Relaxed point defects in AsSeF (P21/c)

Each is one defect in a periodic cell, named by the atoms that it adds and removes. Nearby atoms may have rearranged, and its site needn't be the most stable one. Unless it was free, the lattice is the bulk crystal's, which may come from another functional.

Zr in place of one As atom (As15F16Se16Zr, charge +1), loosely relaxed in r2SCAN+rVV10:
48
Lattice="5.7758 -8.4057 0.1308 5.7758 8.4057 0.1308 0.5122 0 10.2761" pbc="T T T"
F 4.47 -0.21 0.139
F 4.481 -4.13 0.319
F 4.235 4.306 0.297
As 3.885 -5.493 1.381
As 3.791 -1.332 1.374
As 9.368 -1.209 1.442
As 3.546 3.071 1.436
Se 6.038 -6.142 2.147
Se 5.923 6.687 2.064
Se 5.984 -1.901 2.202
Se 5.895 2.782 2.231
Se 3.158 0.344 2.995
Se 8.542 0.403 2.954
Se 3.045 -4.001 3.176
Se 8.813 -3.851 3.388
As 5.436 4.915 3.664
As 5.259 -3.422 3.931
As 5.284 0.953 3.888
Zr 10.922 0.561 4.198
F 1.065 0.829 4.878
F 10.571 -1.271 4.976
F 4.528 2.079 5.046
F 4.635 -2.167 5.072
F 10.135 1.92 5.304
F 7.385 -2.057 5.476
F 7.232 2.108 5.535
F 7.325 6.372 5.672
As 6.781 -0.85 6.644
As 6.73 3.361 6.736
As 0.987 -0.888 6.788
As 6.591 -4.71 6.993
Se 3.26 3.972 7.086
Se 3.287 -0.235 7.22
Se 9.02 -0.304 7.338
Se 9.065 3.867 7.279
Se 6.24 -2.541 8.429
Se 6.136 1.829 8.513
Se 6.198 -6.447 8.551
Se 6.269 5.903 8.643
As 2.784 -3.054 8.998
As 2.74 1.312 8.973
As 8.635 -2.951 9.081
As 8.419 1.227 9.118
F 2.162 0.084 10.139
F 7.977 -4.184 10.218
F 7.791 -0.07 10.209
F 8.042 4.104 10.312
F 10.53 -0.075 10.479

Zr in place of one As atom (As15F16Se16Zr, charge -1), loosely relaxed in r2SCAN+rVV10:
48
Lattice="5.7758 -8.4057 0.1308 5.7758 8.4057 0.1308 0.5122 0 10.2761" pbc="T T T"
F 4.306 -4.095 0.253
F 4.351 4.06 0.411
F 4.346 0.123 0.564
As 9.619 -1.201 1.297
As 3.601 -1.247 1.483
As 9.546 2.951 1.468
As 3.548 2.989 1.601
Se 5.998 7.021 2.04
Se 5.929 -5.996 2.123
Se 5.828 -1.857 2.252
Se 5.803 2.326 2.451
Se 8.497 0.306 2.892
Se 2.957 -3.944 3.114
Se 2.887 0.11 3.356
Se 9.029 -3.823 3.469
As 5.743 4.378 3.705
As 5.255 -3.505 3.928
Zr 10.759 0.409 3.911
As 5.109 0.534 4.195
F 4.58 -2.303 5.119
F 10.726 -1.177 5.095
F 4.861 -6.692 5.229
F 4.53 1.859 5.269
F 7.475 -6.305 5.497
F 7.266 -2.005 5.489
F 7.26 2.052 5.477
F 7.36 6.259 5.659
As 6.609 3.371 6.547
As 6.787 -5.035 6.569
As 1.019 -0.894 6.684
As 6.632 -0.826 6.722
Se 3.271 4.088 7.052
Se 8.955 3.848 7.235
Se 3.316 -0.369 7.291
Se 8.922 -0.25 7.298
Se 6.219 -6.473 8.41
Se 6.02 1.775 8.396
Se 6.114 -2.431 8.471
Se 6.146 5.936 8.521
As 2.672 -3.088 8.942
As 2.737 1.376 8.864
As 8.436 -2.881 9.021
As 8.289 1.278 9.055
F 7.953 -4.163 10.199
F 7.724 0.01 10.217
F 2.19 0.268 10.153
F 7.856 4.08 10.244
F 10.493 0.072 10.327

Zr in place of one As atom (As15F16Se16Zr, atomic moments summing to 0.5 μB), loosely relaxed in r2SCAN+rVV10:
48
Lattice="5.7758 -8.4057 0.1308 5.7758 8.4057 0.1308 0.5122 0 10.2761" pbc="T T T"
F 4.536 -4.126 0.301
F 4.166 4.283 0.33
F 4.551 0.105 0.355
As 3.921 -5.481 1.335
As 3.868 -1.226 1.356
As 9.356 -1.228 1.443
As 3.494 3.056 1.459
Se 5.923 6.676 2.085
Se 6.047 -6.17 2.165
Se 6.03 -1.874 2.225
Se 5.854 2.768 2.239
Se 8.519 0.42 2.921
Se 3.057 -3.957 3.1
Se 3.163 0.272 3.11
Se 8.78 -3.888 3.435
As 5.399 4.894 3.671
As 5.247 -3.382 3.943
As 5.299 0.936 3.943
Zr 10.857 0.531 4.182
F 1.025 0.699 4.839
F 4.57 -2.126 5.036
F 10.496 -1.277 4.984
F 4.528 2.072 5.08
F 10.133 1.961 5.243
F 7.309 -2.027 5.533
F 7.208 2.198 5.504
F 7.263 6.324 5.679
As 6.723 -0.788 6.704
As 6.719 3.443 6.741
As 6.713 -5.096 6.755
As 6.711 7.482 6.942
Se 3.187 3.98 7.107
Se 3.261 -0.272 7.198
Se 9.016 -0.237 7.314
Se 9.07 3.895 7.253
Se 6.167 -2.273 8.508
Se 6.16 1.908 8.518
Se 6.202 -6.578 8.557
Se 6.279 5.876 8.68
As 2.832 -3.03 8.972
As 2.738 1.279 8.961
As 8.46 -2.884 9.058
As 8.458 1.307 9.077
F 7.87 -4.13 10.219
F 2.263 0.033 10.171
F 7.849 0.073 10.246
F 8.104 4.132 10.315
F 10.564 -0.111 10.498

Zr in place of one As atom (As15F16Se16Zr, charge +2, atomic moments summing to 0.7 μB), loosely relaxed in r2SCAN+rVV10:
48
Lattice="5.7758 -8.4057 0.1308 5.7758 8.4057 0.1308 0.5122 0 10.2761" pbc="T T T"
F 4.487 -0.197 0.156
F 10.053 -0.037 0.233
F 4.432 -4.174 0.322
F 4.279 4.305 0.29
As 3.815 -1.331 1.369
As 9.406 -1.221 1.417
As 3.58 3.072 1.404
As 9.621 2.896 1.529
Se 6.021 -1.999 2.131
Se 5.953 6.725 2.095
Se 5.996 -6.111 2.179
Se 5.91 2.778 2.23
Se 8.492 0.381 2.924
Se 3.205 0.287 3.034
Se 3.046 -4.036 3.189
Se 8.812 -3.87 3.371
As 5.415 4.913 3.655
As 5.282 -3.464 3.911
As 5.317 0.964 3.914
Zr 10.86 0.499 4.257
F 1.061 0.841 4.781
F 4.666 -2.177 5.003
F 10.472 -1.3 5.004
F 4.524 2.084 5.042
F 10.134 1.94 5.288
F 7.375 -2.046 5.491
F 7.21 2.136 5.554
F 7.274 6.363 5.657
As 6.779 -0.843 6.663
As 0.976 -0.888 6.783
As 6.702 3.374 6.768
As 6.581 -4.703 7.009
Se 3.248 3.982 7.04
Se 3.275 -0.254 7.21
Se 9.024 -0.279 7.336
Se 9.044 3.899 7.277
Se 6.261 -2.545 8.46
Se 6.13 1.833 8.536
Se 6.193 -6.439 8.588
Se 6.256 5.949 8.662
As 2.761 1.331 8.946
As 2.781 -3.023 9.009
As 8.669 -2.96 9.056
As 8.416 1.24 9.121
F 8.027 -4.19 10.211
F 7.815 -0.071 10.208
F 2.197 0.135 10.156
F 8.03 4.132 10.318

Zr in place of one As atom (As15F16Se16Zr, charge +1), loosely relaxed in HSE06:
48
Lattice="5.7758 -8.4057 0.1308 5.7758 8.4057 0.1308 0.5122 0 10.2761" pbc="T T T"
F 4.451 -0.209 0.145
F 4.474 -4.148 0.325
F 4.226 4.3 0.307
As 3.889 -5.493 1.392
As 3.794 -1.321 1.387
As 9.366 -1.213 1.459
As 3.547 3.088 1.454
Se 5.907 6.715 2.076
Se 6.025 -6.125 2.171
Se 5.969 -1.883 2.207
Se 5.875 2.812 2.249
Se 3.187 0.365 2.98
Se 8.56 0.401 2.958
Se 3.071 -3.998 3.155
Se 8.815 -3.836 3.388
As 5.418 4.94 3.642
As 5.268 -3.422 3.905
As 5.297 0.972 3.859
Zr 10.916 0.572 4.205
F 1.074 0.838 4.866
F 4.649 -2.178 5.049
F 10.585 -1.235 4.99
F 4.542 2.067 5.036
F 10.148 1.909 5.32
F 7.389 -2.039 5.478
F 7.236 2.107 5.544
F 7.325 6.377 5.673
As 6.778 -0.868 6.663
As 6.741 3.349 6.744
As 0.996 -0.902 6.799
As 6.606 -4.728 6.986
Se 3.249 3.96 7.084
Se 3.266 -0.246 7.244
Se 9.052 3.844 7.305
Se 8.991 -0.325 7.359
Se 6.257 -2.587 8.395
Se 6.205 -6.452 8.543
Se 6.15 1.814 8.493
Se 6.287 5.881 8.621
As 2.781 -3.066 8.99
As 2.729 1.322 8.961
As 8.624 -2.972 9.067
As 8.41 1.22 9.109
F 2.149 0.108 10.128
F 7.976 -4.186 10.209
F 7.784 -0.052 10.21
F 8.038 4.109 10.308
F 10.524 -0.09 10.494

Zr in place of one As atom (As15F16Se16Zr, atomic moments summing to 0.5 μB), relaxed in HSE06:
48
Lattice="5.7758 -8.4057 0.1308 5.7758 8.4057 0.1308 0.5122 0 10.2761" pbc="T T T"
F 10.047 -0.128 0.229
F 4.533 -4.137 0.313
F 4.551 0.085 0.347
F 4.162 4.274 0.337
As 3.923 -5.474 1.355
As 3.879 -1.22 1.371
As 9.347 -1.23 1.448
As 3.494 3.068 1.476
Se 5.881 6.688 2.09
Se 6.033 -6.157 2.193
Se 6.017 -1.853 2.242
Se 5.83 2.816 2.262
Se 8.533 0.419 2.92
Se 3.075 -3.957 3.08
Se 3.19 0.293 3.087
Se 8.771 -3.865 3.421
As 5.368 4.921 3.661
As 5.245 -3.38 3.922
As 5.306 0.97 3.901
Zr 10.852 0.524 4.193
F 1.029 0.69 4.826
F 4.573 -2.132 5.013
F 10.491 -1.266 4.98
F 4.537 2.07 5.062
F 10.142 1.93 5.26
F 7.303 -2.01 5.543
F 7.22 2.195 5.519
F 7.253 6.321 5.692
As 6.716 -0.799 6.727
As 6.729 -5.106 6.758
As 6.742 3.429 6.754
As 6.719 7.479 6.948
Se 3.185 3.974 7.132
Se 3.242 -0.286 7.217
Se 8.989 -0.257 7.332
Se 9.069 3.885 7.269
Se 6.174 -2.302 8.491
Se 6.184 1.892 8.502
Se 6.225 -6.579 8.553
Se 6.298 5.862 8.664
As 2.735 1.278 8.947
As 2.832 -3.034 8.957
As 8.449 -2.894 9.046
As 8.459 1.297 9.063
F 7.874 -4.13 10.21
F 2.26 0.055 10.169
F 7.853 0.08 10.237
F 8.112 4.139 10.302

Zr in place of one As atom (As15F16Se16Zr, charge -1), loosely relaxed in HSE06:
48
Lattice="5.7758 -8.4057 0.1308 5.7758 8.4057 0.1308 0.5122 0 10.2761" pbc="T T T"
F 4.289 -4.112 0.265
F 4.34 4.052 0.417
F 4.335 0.097 0.558
As 9.622 -1.176 1.32
As 3.605 -1.253 1.499
As 9.526 2.959 1.492
As 3.556 3 1.625
Se 5.987 7.062 2.078
Se 5.902 -6.002 2.152
Se 5.816 -1.85 2.258
Se 5.787 2.314 2.466
Se 8.481 0.308 2.887
Se 2.982 -3.945 3.117
Se 2.899 0.127 3.328
Se 9.09 -3.806 3.469
As 5.751 4.374 3.715
As 5.252 -3.505 3.908
Zr 10.73 0.413 3.915
As 5.104 0.553 4.167
F 4.595 -2.313 5.102
F 10.711 -1.144 5.106
F 4.87 -6.7 5.227
F 4.526 1.848 5.256
F 1.71 2.101 5.371
F 7.277 -1.998 5.503
F 7.254 2.069 5.499
F 7.371 6.28 5.651
As 6.802 -5.05 6.576
As 6.613 3.37 6.577
As 1.031 -0.901 6.687
As 6.641 -0.841 6.734
Se 3.268 4.069 7.061
Se 8.938 3.844 7.235
Se 3.308 -0.371 7.283
Se 8.901 -0.255 7.313
Se 6.252 -6.493 8.397
Se 6.136 -2.451 8.446
Se 6.031 1.785 8.377
Se 6.156 5.932 8.501
As 2.751 1.359 8.841
As 2.655 -3.09 8.915
As 8.438 -2.907 9.01
As 8.282 1.275 9.04
F 2.197 0.257 10.121
F 7.952 -4.167 10.196
F 7.715 0.03 10.21
F 7.846 4.101 10.228
F 10.472 0.079 10.339

Zr in place of one As atom (As15F16Se16Zr, charge +2, atomic moments summing to 0.7 μB), relaxed in HSE06:
48
Lattice="5.7758 -8.4057 0.1308 5.7758 8.4057 0.1308 0.5122 0 10.2761" pbc="T T T"
F 4.494 -0.195 0.158
F 10.062 -0.049 0.227
F 4.435 -4.19 0.322
F 4.281 4.317 0.299
As 3.873 -5.503 1.413
As 3.825 -1.311 1.371
As 9.398 -1.196 1.424
As 3.59 3.097 1.411
Se 6.007 -1.967 2.149
Se 5.906 6.733 2.128
Se 5.996 -6.075 2.225
Se 5.887 2.819 2.255
Se 8.537 0.434 2.902
Se 3.225 0.331 2.992
Se 3.069 -4.055 3.172
Se 8.817 -3.833 3.349
As 5.395 4.917 3.669
As 5.292 -3.473 3.849
As 5.315 0.98 3.884
Zr 10.84 0.464 4.289
F 1.054 0.849 4.738
F 4.677 -2.238 4.986
F 10.45 -1.305 5.041
F 4.528 2.066 5.037
F 10.137 1.896 5.319
F 7.368 -2.029 5.493
F 7.206 2.134 5.562
F 7.278 6.37 5.662
As 6.762 -0.864 6.687
As 0.993 -0.898 6.801
As 6.708 3.361 6.778
As 6.596 -4.705 6.997
Se 3.239 3.976 7.041
Se 3.266 -0.267 7.227
Se 9.026 3.862 7.308
Se 8.984 -0.304 7.371
Se 6.273 -2.59 8.431
Se 6.138 1.819 8.524
Se 6.219 -6.443 8.557
Se 6.273 5.925 8.639
As 2.761 1.34 8.922
As 2.774 -3.045 8.997
As 8.656 -2.973 9.041
As 8.403 1.24 9.116
F 8.033 -4.192 10.2
F 7.813 -0.047 10.22
F 2.194 0.178 10.153
F 8.031 4.132 10.322
